Relaxed structures from a DFT study of SiH adsorbed on Rh(111) precovered with 7.0 SiCl per nm²

They can include metastable forms and reference structures, such as a clean host or a free molecule. Learned potentials proposed many of the starting structures, and made any amorphous part.

A slab (Cl7HRh64Si8), relaxed in rev-vdW-DF2 with the first 32 atoms held:
80
Lattice="10.7803 0 0 -5.3901 9.336 0 0 0 22.5" pbc="T T F"
Rh 0 1.556 6
Rh 2.695 1.556 6
Rh 5.39 1.556 6
Rh 8.085 1.556 6
Rh -1.347 3.89 6
Rh 1.347 3.89 6
Rh 4.043 3.89 6
Rh 6.738 3.89 6
Rh -2.695 6.224 6
Rh 0 6.224 6
Rh 2.695 6.224 6
Rh 5.39 6.224 6
Rh -4.043 8.558 6
Rh -1.348 8.558 6
Rh 1.348 8.558 6
Rh 4.043 8.558 6
Rh 1.347 0.778 8.2
Rh 4.043 0.778 8.2
Rh 6.738 0.778 8.2
Rh 9.433 0.778 8.2
Rh 0 3.112 8.2
Rh 2.695 3.112 8.2
Rh 5.39 3.112 8.2
Rh 8.085 3.112 8.2
Rh -1.347 5.446 8.2
Rh 1.347 5.446 8.2
Rh 4.043 5.446 8.2
Rh 6.738 5.446 8.2
Rh -2.695 7.78 8.2
Rh 0 7.78 8.2
Rh 2.695 7.78 8.2
Rh 5.39 7.78 8.2
Rh -0.003 0.005 10.38
Rh 2.68 0.007 10.394
Rh 1.343 2.332 10.376
Rh 4.046 2.332 10.368
Rh 6.738 2.342 10.379
Rh 9.415 2.341 10.381
Rh 0.007 4.664 10.364
Rh 2.695 4.673 10.376
Rh 5.377 4.677 10.394
Rh 8.076 4.671 10.38
Rh -4.043 7.002 10.38
Rh -1.355 7.008 10.38
Rh 1.332 7.013 10.381
Rh 4.037 7.002 10.38
Rh -0.007 9.332 10.379
Rh 2.697 9.335 10.376
Rh 5.414 1.542 12.561
Rh -0.014 1.565 12.574
Rh 1.368 3.878 12.584
Rh 6.727 3.894 12.6
Rh -2.681 6.216 12.602
Rh 2.68 6.231 12.574
Rh 4.058 8.549 12.589
Rh -1.357 8.565 12.6
Rh 2.695 1.551 12.698
Rh 8.087 1.569 12.711
Rh -1.346 3.887 12.663
Rh 4.047 3.892 12.698
Rh 0.004 6.224 12.663
Rh 5.377 6.218 12.714
Rh -4.044 8.572 12.714
Rh 1.338 8.55 12.711
Si 1.222 0.884 14.334
Si 4.189 2.249 14.309
Si 8.017 3.214 14.336
Si 0.098 4.612 14.313
Si 3.888 5.502 14.334
Si -3.941 6.943 14.333
Si -0.123 7.788 14.336
Si 2.809 9.27 14.326
H 0.145 4.585 15.811
Cl 4.444 2.102 16.341
Cl 1.037 1.098 16.368
Cl 8.012 3.358 16.387
Cl 3.61 5.555 16.368
Cl -3.844 6.887 16.384
Cl -0.25 7.72 16.387
Cl 2.969 9.178 16.37

A slab (Cl7HRh64Si8), relaxed in rev-vdW-DF2 with the first 32 atoms held:
80
Lattice="10.7803 0 0 -5.3901 9.336 0 0 0 22.5" pbc="T T F"
Rh 0 1.556 6
Rh 2.695 1.556 6
Rh 5.39 1.556 6
Rh 8.085 1.556 6
Rh -1.347 3.89 6
Rh 1.347 3.89 6
Rh 4.043 3.89 6
Rh 6.738 3.89 6
Rh -2.695 6.224 6
Rh 0 6.224 6
Rh 2.695 6.224 6
Rh 5.39 6.224 6
Rh -4.043 8.558 6
Rh -1.348 8.558 6
Rh 1.348 8.558 6
Rh 4.043 8.558 6
Rh 1.347 0.778 8.2
Rh 4.043 0.778 8.2
Rh 6.738 0.778 8.2
Rh 9.433 0.778 8.2
Rh 0 3.112 8.2
Rh 2.695 3.112 8.2
Rh 5.39 3.112 8.2
Rh 8.085 3.112 8.2
Rh -1.347 5.446 8.2
Rh 1.347 5.446 8.2
Rh 4.043 5.446 8.2
Rh 6.738 5.446 8.2
Rh -2.695 7.78 8.2
Rh 0 7.78 8.2
Rh 2.695 7.78 8.2
Rh 5.39 7.78 8.2
Rh -0.001 0.011 10.371
Rh 5.381 0.011 10.37
Rh 1.349 2.333 10.376
Rh 4.039 2.333 10.376
Rh 6.74 2.337 10.388
Rh 9.428 2.336 10.388
Rh -0.005 4.675 10.374
Rh 2.692 4.653 10.388
Rh 5.386 4.675 10.374
Rh 8.082 4.657 10.395
Rh -4.038 7.003 10.378
Rh -1.354 7.003 10.379
Rh 1.35 7.001 10.375
Rh 4.037 7 10.374
Rh -2.699 9.322 10.386
Rh 2.692 9.333 10.385
Rh 2.693 1.547 12.557
Rh -0.001 1.581 12.59
Rh 5.387 1.581 12.587
Rh 8.082 1.555 12.602
Rh -2.698 6.224 12.58
Rh 2.692 6.218 12.577
Rh 0 6.254 12.571
Rh 5.386 6.254 12.57
Rh -1.352 3.898 12.721
Rh 1.354 3.892 12.705
Rh 4.03 3.889 12.704
Rh 6.736 3.901 12.724
Rh -4.044 8.565 12.719
Rh -1.353 8.562 12.716
Rh 1.356 8.557 12.668
Rh 4.027 8.555 12.667
Si -0.056 0.12 14.317
Si 5.437 0.12 14.316
Si 2.686 2.949 14.33
Si 0.023 4.833 14.32
Si 5.359 4.834 14.32
Si -2.703 7.652 14.345
Si 2.687 7.674 14.33
Si 8.078 3.002 14.355
H 2.684 7.627 15.827
Cl 5.556 0.216 16.368
Cl 10.603 0.215 16.37
Cl 2.687 2.661 16.36
Cl 8.078 2.897 16.403
Cl 0.117 5.116 16.355
Cl 5.261 5.117 16.355
Cl -2.701 7.471 16.386

A slab (Cl7Rh64Si7), relaxed in rev-vdW-DF2 with the first 32 atoms held:
78
Lattice="10.7803 0 0 -5.3901 9.336 0 0 0 22.5" pbc="T T F"
Rh 0 1.556 6
Rh 2.695 1.556 6
Rh 5.39 1.556 6
Rh 8.085 1.556 6
Rh -1.347 3.89 6
Rh 1.347 3.89 6
Rh 4.043 3.89 6
Rh 6.738 3.89 6
Rh -2.695 6.224 6
Rh 0 6.224 6
Rh 2.695 6.224 6
Rh 5.39 6.224 6
Rh -4.043 8.558 6
Rh -1.348 8.558 6
Rh 1.348 8.558 6
Rh 4.043 8.558 6
Rh 1.347 0.778 8.2
Rh 4.043 0.778 8.2
Rh 6.738 0.778 8.2
Rh 9.433 0.778 8.2
Rh 0 3.112 8.2
Rh 2.695 3.112 8.2
Rh 5.39 3.112 8.2
Rh 8.085 3.112 8.2
Rh -1.347 5.446 8.2
Rh 1.347 5.446 8.2
Rh 4.043 5.446 8.2
Rh 6.738 5.446 8.2
Rh -2.695 7.78 8.2
Rh 0 7.78 8.2
Rh 2.695 7.78 8.2
Rh 5.39 7.78 8.2
Rh -0.002 0.013 10.372
Rh 5.383 0.012 10.374
Rh 8.083 0.014 10.351
Rh 1.348 2.333 10.377
Rh 4.04 2.334 10.377
Rh 6.739 2.338 10.401
Rh 9.429 2.336 10.401
Rh -0.007 4.673 10.38
Rh 2.693 4.66 10.399
Rh 5.388 4.672 10.381
Rh 8.084 4.659 10.401
Rh -4.031 7.003 10.383
Rh -1.359 7.005 10.384
Rh 1.347 6.991 10.35
Rh 4.043 6.991 10.35
Rh -2.701 9.323 10.384
Rh 2.691 1.549 12.543
Rh 2.686 6.271 12.529
Rh 1.398 8.526 12.547
Rh 3.982 8.528 12.549
Rh 8.082 1.519 12.636
Rh -0.003 1.586 12.614
Rh 5.386 1.582 12.605
Rh -2.702 6.234 12.595
Rh 0.022 6.274 12.573
Rh 5.357 6.276 12.566
Rh -1.356 3.905 12.716
Rh 1.353 3.899 12.724
Rh 4.023 3.899 12.719
Rh 6.734 3.906 12.725
Rh -4.061 8.572 12.727
Rh -1.342 8.568 12.722
Si 5.581 0.037 14.27
Si 10.578 0.037 14.276
Si 2.686 2.927 14.332
Si 0.012 4.849 14.322
Si 5.362 4.852 14.319
Si -2.704 7.695 14.349
Si 8.076 3.007 14.353
Cl 5.78 0.037 16.312
Cl 10.377 0.034 16.318
Cl 5.263 5.124 16.348
Cl 2.686 2.583 16.351
Cl 8.076 2.915 16.398
Cl 0.108 5.118 16.352
Cl -2.703 7.551 16.39
